Relaxed structures: Y2PCl3

In Y2PCl3, one P atom in 4 was replaced by Si, S or Ge. All runs used one cell of 24 atoms, in which the atoms and the lattice relaxed.

Y2PCl3 (P4/mmm), relaxed in r2SCAN (VASP):
{"group": "P4/mmm", "cell": {"a": 5.536, "c": 5.285}, "sites": [["Cl", "1a", 0, 0, 0], ["Cl", "2e", 0, 0.5, 0.5], ["P", "1c", 0.5, 0.5, 0], ["Y", "2f", 0, 0.5, 0]]}

Y2PCl3 (P4/mmm), relaxed in LDA (CP2K):
{"group": "P4/mmm", "cell": {"a": 5.402, "c": 5.159}, "sites": [["Cl", "1a", 0, 0, 0], ["Cl", "2e", 0, 0.5, 0.5], ["P", "1c", 0.5, 0.5, 0], ["Y", "2f", 0, 0.5, 0]]}

Si substituting for P in Y2PCl3 (P4/mmm), 1 in 4, relaxed in r2SCAN (VASP):
{"group": "I4/mmm", "cell": {"a": 11.153, "c": 10.548}, "sites": [["Cl", "8h", 0.2482, 0.2482, 0], ["Cl", "16n", 0, 0.24, 0.252], ["P", "2a", 0, 0, 0], ["P", "4c", 0, 0.5, 0], ["Si", "2b", 0, 0, 0.5], ["Y", "8i", 0, 0.247, 0], ["Y", "8j", 0, 0.2605, 0.5]]}

Si substituting for P in Y2PCl3 (P4/mmm), 1 in 4, relaxed in LDA (CP2K):
{"group": "I4/mmm", "cell": {"a": 10.875, "c": 10.283}, "sites": [["Cl", "8h", 0.2487, 0.2487, 0], ["Cl", "16n", 0, 0.235, 0.2521], ["P", "2a", 0, 0, 0], ["P", "4c", 0, 0.5, 0], ["Si", "2b", 0, 0, 0.5], ["Y", "8i", 0, 0.2478, 0], ["Y", "8j", 0, 0.2597, 0.5]]}

S substituting for P in Y2PCl3 (P4/mmm), 1 in 4, relaxed in r2SCAN (VASP):
{"group": "I4/mmm", "cell": {"a": 11.035, "c": 10.563}, "sites": [["Cl", "8h", 0.2494, 0.2494, 0.5], ["Cl", "16n", 0, 0.245, 0.2518], ["P", "2a", 0, 0, 0], ["P", "4c", 0, 0.5, 0], ["S", "2b", 0, 0, 0.5], ["Y", "8i", 0, 0.2483, 0], ["Y", "8j", 0, 0.2551, 0.5]]}

S substituting for P in Y2PCl3 (P4/mmm), 1 in 4, relaxed in LDA (CP2K):
{"group": "I4/mmm", "cell": {"a": 10.772, "c": 10.313}, "sites": [["Cl", "8h", 0.2497, 0.2497, 0.5], ["Cl", "16n", 0, 0.2434, 0.2516], ["P", "2a", 0, 0, 0], ["P", "4c", 0, 0.5, 0], ["S", "2b", 0, 0, 0.5], ["Y", "8i", 0, 0.2491, 0], ["Y", "8j", 0, 0.2534, 0.5]]}

Ge substituting for P in Y2PCl3 (P4/mmm), 1 in 4, relaxed in r2SCAN (VASP):
{"group": "I4/mmm", "cell": {"a": 11.163, "c": 10.546}, "sites": [["Cl", "8h", 0.2481, 0.2481, 0], ["Cl", "16n", 0, 0.2397, 0.2521], ["Ge", "2b", 0, 0, 0.5], ["P", "2a", 0, 0, 0], ["P", "4c", 0, 0.5, 0], ["Y", "8i", 0, 0.2467, 0], ["Y", "8j", 0, 0.2615, 0.5]]}

Ge substituting for P in Y2PCl3 (P4/mmm), 1 in 4, relaxed in PBEsol (Quantum ESPRESSO):
{"group": "I4/mmm", "cell": {"a": 11.033, "c": 10.428}, "sites": [["Cl", "8h", 0.2484, 0.2484, 0], ["Cl", "16n", 0, 0.2377, 0.2522], ["Ge", "2b", 0, 0, 0.5], ["P", "2a", 0, 0, 0], ["P", "4c", 0, 0.5, 0], ["Y", "8i", 0, 0.2472, 0], ["Y", "8j", 0, 0.261, 0.5]]}

Ge substituting for P in Y2PCl3 (P4/mmm), 1 in 4, relaxed in LDA (CP2K):
{"group": "I4/mmm", "cell": {"a": 10.888, "c": 10.28}, "sites": [["Cl", "8h", 0.2486, 0.2486, 0], ["Cl", "16n", 0, 0.2346, 0.2524], ["Ge", "2b", 0, 0, 0.5], ["P", "2a", 0, 0, 0], ["P", "4c", 0, 0.5, 0], ["Y", "8i", 0, 0.2475, 0], ["Y", "8j", 0, 0.2608, 0.5]]}
